Relaxed surfaces of CeRh2As2 (P4/nmm)

Miller indices refer to the conventional cell with roughly a = 4.3 Å, c = 9.9 Å. A slab's termination, or an adsorbate's site, needn't be the most stable one. Unless it was free, the lattice is the bulk crystal's, which may come from another functional.

A (112) slab (20 As, 10 Ce and 20 Rh atoms, net moment 0.5 μB), relaxed in r2SCAN:
50
Lattice="6.1145 0 0 0 11.5319 0 0 0 27.3303" pbc="T T F"
As 4.179 2.214 7.722
As 1.589 2.773 8.073
As 6.1 10.132 8.089
Rh 5.59 3.946 8.594
Ce 2.857 5.51 8.568
Ce 3.03 11.082 8.561
Rh 0.081 0.93 8.886
Rh 1.335 8.24 8.887
Rh 4.695 8.286 8.894
As 6.006 6.259 9.21
Rh 3.185 2.753 10.06
As 3.021 8.572 10.584
As 4.664 0.938 10.819
As 1.592 1.026 10.841
Ce 0.067 3.709 11.064
Rh 1.525 6.606 11.217
Rh 4.525 6.597 11.224
Ce 6.098 9.633 11.206
As 3.049 4.653 11.64
Rh 3.062 10.762 11.703
Rh 0.05 1.029 12.794
As 6.106 6.987 13.138
Ce 3.097 2.049 13.494
Rh 1.563 5.033 13.636
Rh 4.569 5.05 13.642
As 1.541 10.781 13.642
As 4.591 10.835 13.636
Ce 3.035 8.035 13.785
As 0.026 3.097 14.141
Rh 6.082 9.054 14.485
As 3.082 5.431 15.638
Rh 3.07 10.854 15.575
Ce 0.034 0.451 16.072
Rh 1.606 3.487 16.055
Rh 4.607 3.477 16.062
Ce 6.065 6.375 16.214
As 4.54 9.057 16.438
As 1.468 9.146 16.46
As 3.111 1.512 16.695
Rh 2.947 7.331 17.22
As 0.126 3.824 18.07
Rh 1.438 1.797 18.386
Rh 4.798 1.842 18.392
Rh 6.052 9.154 18.393
Ce 3.277 4.575 18.709
Rh 0.544 6.138 18.682
Ce 3.101 10.533 18.718
As 4.544 7.311 19.206
As 0.033 11.482 19.19
As 1.953 7.87 19.558

A (101) slab (12 As, 6 Ce and 12 Rh atoms), relaxed in r2SCAN:
30
Lattice="4.3236 0 0 0 10.6907 0 0 0 27.398" pbc="T T F"
Ce 1.081 1.917 8.102
As 3.243 4.16 8.387
As 3.243 0.024 9.065
Rh 1.081 5.136 9.115
Rh 1.081 9.571 9.571
Rh 3.243 2.335 10.229
As 1.081 7.245 10.319
As 1.081 3.358 10.707
Rh 3.243 8.353 10.927
Ce 3.243 5.353 11.641
Ce 1.081 0.182 11.714
As 3.243 2.299 12.683
Rh 1.081 7.597 12.752
Rh 1.081 3.326 13.18
As 3.243 8.83 13.294
As 1.081 5.561 14.108
Rh 3.243 0.374 14.223
As 1.081 1.401 14.72
Rh 3.243 6.794 14.651
Ce 3.243 3.518 15.689
Ce 1.081 9.037 15.762
Rh 1.081 6.038 16.476
As 3.243 0.342 16.696
As 3.243 7.146 17.084
Rh 1.081 1.365 17.174
Rh 3.243 4.82 17.832
As 1.081 3.676 18.338
Rh 3.243 9.255 18.288
As 1.081 10.231 19.017
Ce 3.243 1.784 19.301

A (100) slab (12 As, 6 Ce and 12 Rh atoms, net moment 0.2 μB), relaxed in r2SCAN:
30
Lattice="4.3236 0 0 0 9.7774 0 0 0 26.389" pbc="T T F"
As 1.081 4.812 7.42
Rh 3.243 6.035 7.69
As 3.243 8.646 7.891
Ce 3.243 2.43 7.982
Rh 1.081 9.642 8.312
Rh 1.081 3.817 9.785
As 3.243 4.944 9.794
Ce 1.081 7.226 9.892
Rh 3.243 0.053 10.153
As 1.081 1.393 10.151
As 1.081 4.826 12.053
Rh 3.243 5.966 12.05
As 3.243 8.402 12.132
Rh 1.081 0.019 12.201
Ce 3.243 2.582 12.185
Ce 1.081 7.198 14.201
Rh 3.243 9.761 14.191
As 1.081 1.379 14.265
Rh 1.081 3.819 14.322
As 3.243 4.954 14.325
As 3.243 8.388 16.24
Rh 1.081 9.722 16.238
Ce 3.243 2.541 16.517
As 1.081 4.825 16.586
Rh 3.243 5.963 16.587
Rh 3.243 0.129 18.085
Ce 1.081 7.32 18.433
As 1.081 1.137 18.496
Rh 1.081 3.751 18.695
As 3.243 4.986 18.961

A (110) slab (32 As, 16 Ce and 32 Rh atoms, net moment 0.9 μB), relaxed in r2SCAN:
80
Lattice="9.7774 0 0 0 12.2289 0 0 0 27.8089" pbc="T T F"
As 8.505 2.998 7.911
As 8.505 9.113 7.911
Ce 7.434 5.883 7.984
Ce 7.434 11.998 7.984
As 4.27 1.186 8.848
Rh 6.204 2.603 8.789
As 4.27 7.3 8.848
Rh 6.204 8.718 8.789
As 4.858 4.677 8.899
As 4.858 10.792 8.899
Rh 9.587 4.436 9.639
Rh 9.587 10.55 9.639
Rh 9.575 1.665 9.658
Rh 9.575 7.78 9.658
Rh 5.934 0.174 10.575
Rh 3.788 3.132 10.565
Rh 5.934 6.288 10.575
Rh 3.788 9.246 10.565
Ce 2.375 0.005 10.793
Ce 2.375 6.12 10.793
As 8.432 0.017 10.975
As 1.373 3.062 10.983
Ce 7.281 3.162 10.952
As 8.432 6.132 10.975
As 1.373 9.176 10.983
Ce 7.281 9.277 10.952
As 4.824 1.643 12.223
As 4.853 4.71 12.181
As 4.824 7.757 12.223
As 4.853 10.825 12.181
Rh 0.004 1.571 12.476
Rh 0.016 4.614 12.465
Rh 0.004 7.685 12.476
Rh 0.016 10.729 12.465
As 1.385 0.05 13.858
Rh 3.843 0.105 13.878
Ce 7.139 0.075 13.861
Ce 2.598 3.132 13.885
As 8.353 3.107 13.885
Rh 5.894 3.162 13.868
As 1.385 6.164 13.858
Rh 3.843 6.219 13.878
Ce 7.139 6.19 13.861
Ce 2.598 9.246 13.885
As 8.353 9.222 13.885
Rh 5.894 9.277 13.868
Rh 9.72 1.556 15.282
Rh 9.732 4.629 15.27
Rh 9.72 7.67 15.282
Rh 9.732 10.743 15.27
As 4.913 4.7 15.522
As 4.913 10.815 15.522
As 4.884 1.654 15.564
As 4.884 7.768 15.564
As 8.363 0.004 16.765
Ce 2.456 0.105 16.793
As 1.305 3.075 16.771
As 8.363 6.119 16.765
Ce 2.456 6.22 16.793
As 1.305 9.189 16.771
Ce 7.363 3.063 16.952
Ce 7.363 9.177 16.952
Rh 5.949 0.075 17.18
Rh 3.804 3.231 17.17
Rh 5.949 6.19 17.18
Rh 3.804 9.346 17.17
Rh 0.15 1.378 18.107
Rh 0.162 4.722 18.088
Rh 0.15 7.493 18.107
Rh 0.162 10.837 18.088
As 4.879 1.621 18.847
As 4.879 7.736 18.847
As 5.468 4.244 18.896
As 5.468 10.359 18.896
Rh 3.534 5.662 18.954
Rh 3.534 11.776 18.954
Ce 2.303 2.826 19.761
As 1.233 6.056 19.835
Ce 2.303 8.941 19.761
As 1.233 12.17 19.835
